Relaxed structures: ScSH

In ScSH, every S atom was replaced by Se or Te. Each began in the structure of ScSH, and the atoms and the lattice relaxed within its symmetry.

ScSH (P-6m2), relaxed in LDA (GPAW):
{"group": "P-6m2", "cell": {"a": 3.43, "c": 3.423}, "sites": [["H", "1a", 0, 0, 0], ["S", "1d", "1/3", "2/3", 0.5], ["Sc", "1e", "2/3", "1/3", 0]]}

ScSH (P-6m2), relaxed in MS2 (GPAW):
{"group": "P-6m2", "cell": {"a": 3.499, "c": 3.516}, "sites": [["H", "1a", 0, 0, 0], ["S", "1d", "1/3", "2/3", 0.5], ["Sc", "1e", "2/3", "1/3", 0]]}

ScSH (P-6m2), relaxed in PBE0 (VASP):
{"group": "P-6m2", "cell": {"a": 3.492, "c": 3.508}, "sites": [["H", "1a", 0, 0, 0], ["S", "1d", "1/3", "2/3", 0.5], ["Sc", "1e", "2/3", "1/3", 0]]}

ScSeH (P-6m2), relaxed in PBEsol (Quantum ESPRESSO):
{"group": "P-6m2", "cell": {"a": 3.565, "c": 3.639}, "sites": [["H", "1a", 0, 0, 0], ["Sc", "1e", "2/3", "1/3", 0], ["Se", "1d", "1/3", "2/3", 0.5]]}

ScSeH (P-6m2), relaxed in LDA (GPAW):
{"group": "P-6m2", "cell": {"a": 3.532, "c": 3.599}, "sites": [["H", "1a", 0, 0, 0], ["Sc", "1e", "2/3", "1/3", 0], ["Se", "1d", "1/3", "2/3", 0.5]]}

ScSeH (P-6m2), relaxed in MS2 (GPAW):
{"group": "P-6m2", "cell": {"a": 3.602, "c": 3.684}, "sites": [["H", "1a", 0, 0, 0], ["Sc", "1e", "2/3", "1/3", 0], ["Se", "1d", "1/3", "2/3", 0.5]]}

ScSeH (P-6m2), relaxed in PBE0 (VASP):
{"group": "P-6m2", "cell": {"a": 3.598, "c": 3.685}, "sites": [["H", "1a", 0, 0, 0], ["Sc", "1e", "2/3", "1/3", 0], ["Se", "1d", "1/3", "2/3", 0.5]]}

ScSeH (P-6m2), relaxed in HSE06 (VASP):
{"group": "P-6m2", "cell": {"a": 3.6, "c": 3.686}, "sites": [["H", "1a", 0, 0, 0], ["Sc", "1e", "2/3", "1/3", 0], ["Se", "1d", "1/3", "2/3", 0.5]]}

ScTeH (P-6m2), relaxed in PBEsol (Quantum ESPRESSO):
{"group": "P-6m2", "cell": {"a": 3.746, "c": 3.949}, "sites": [["H", "1a", 0, 0, 0], ["Sc", "1e", "2/3", "1/3", 0], ["Te", "1d", "1/3", "2/3", 0.5]]}

ScTeH (P-6m2), relaxed in LDA (GPAW):
{"group": "P-6m2", "cell": {"a": 3.702, "c": 3.9}, "sites": [["H", "1a", 0, 0, 0], ["Sc", "1e", "2/3", "1/3", 0], ["Te", "1d", "1/3", "2/3", 0.5]]}

ScTeH (P-6m2), relaxed in MS2 (GPAW):
{"group": "P-6m2", "cell": {"a": 3.768, "c": 3.991}, "sites": [["H", "1a", 0, 0, 0], ["Sc", "1e", "2/3", "1/3", 0], ["Te", "1d", "1/3", "2/3", 0.5]]}

ScTeH (P-6m2), relaxed in PBE0 (VASP):
{"group": "P-6m2", "cell": {"a": 3.78, "c": 3.993}, "sites": [["H", "1a", 0, 0, 0], ["Sc", "1e", "2/3", "1/3", 0], ["Te", "1d", "1/3", "2/3", 0.5]]}

ScTeH (P-6m2), relaxed in HSE06 (VASP):
{"group": "P-6m2", "cell": {"a": 3.782, "c": 3.994}, "sites": [["H", "1a", 0, 0, 0], ["Sc", "1e", "2/3", "1/3", 0], ["Te", "1d", "1/3", "2/3", 0.5]]}

ScSeH (P-6m2), held on the lattice of ScSH, relaxed in r2SCAN (VASP):
{"group": "P-6m2", "cell": {"a": 3.505, "c": 3.528}, "sites": [["H", "1a", 0, 0, 0], ["Sc", "1e", "2/3", "1/3", 0], ["Se", "1d", "1/3", "2/3", 0.5]]}

ScSeH (P-6m2), held on the lattice of ScSH, relaxed in PBEsol (Quantum ESPRESSO):
{"group": "P-6m2", "cell": {"a": 3.461, "c": 3.459}, "sites": [["H", "1a", 0, 0, 0], ["Sc", "1e", "2/3", "1/3", 0], ["Se", "1d", "1/3", "2/3", 0.5]]}

ScSeH (P-6m2), held on the lattice of ScSH, relaxed in LDA (GPAW):
{"group": "P-6m2", "cell": {"a": 3.43, "c": 3.423}, "sites": [["H", "1a", 0, 0, 0], ["Sc", "1e", "2/3", "1/3", 0], ["Se", "1d", "1/3", "2/3", 0.5]]}

ScSeH (P-6m2), held on the lattice of ScSH, relaxed in MS2 (GPAW):
{"group": "P-6m2", "cell": {"a": 3.499, "c": 3.516}, "sites": [["H", "1a", 0, 0, 0], ["Sc", "1e", "2/3", "1/3", 0], ["Se", "1d", "1/3", "2/3", 0.5]]}

ScSeH (P-6m2), held on the lattice of ScSH, relaxed in PBE0 (VASP):
{"group": "P-6m2", "cell": {"a": 3.492, "c": 3.508}, "sites": [["H", "1a", 0, 0, 0], ["Sc", "1e", "2/3", "1/3", 0], ["Se", "1d", "1/3", "2/3", 0.5]]}

ScSeH (P-6m2), held on the lattice of ScSH, relaxed in HSE06 (VASP):
{"group": "P-6m2", "cell": {"a": 3.494, "c": 3.509}, "sites": [["H", "1a", 0, 0, 0], ["Sc", "1e", "2/3", "1/3", 0], ["Se", "1d", "1/3", "2/3", 0.5]]}
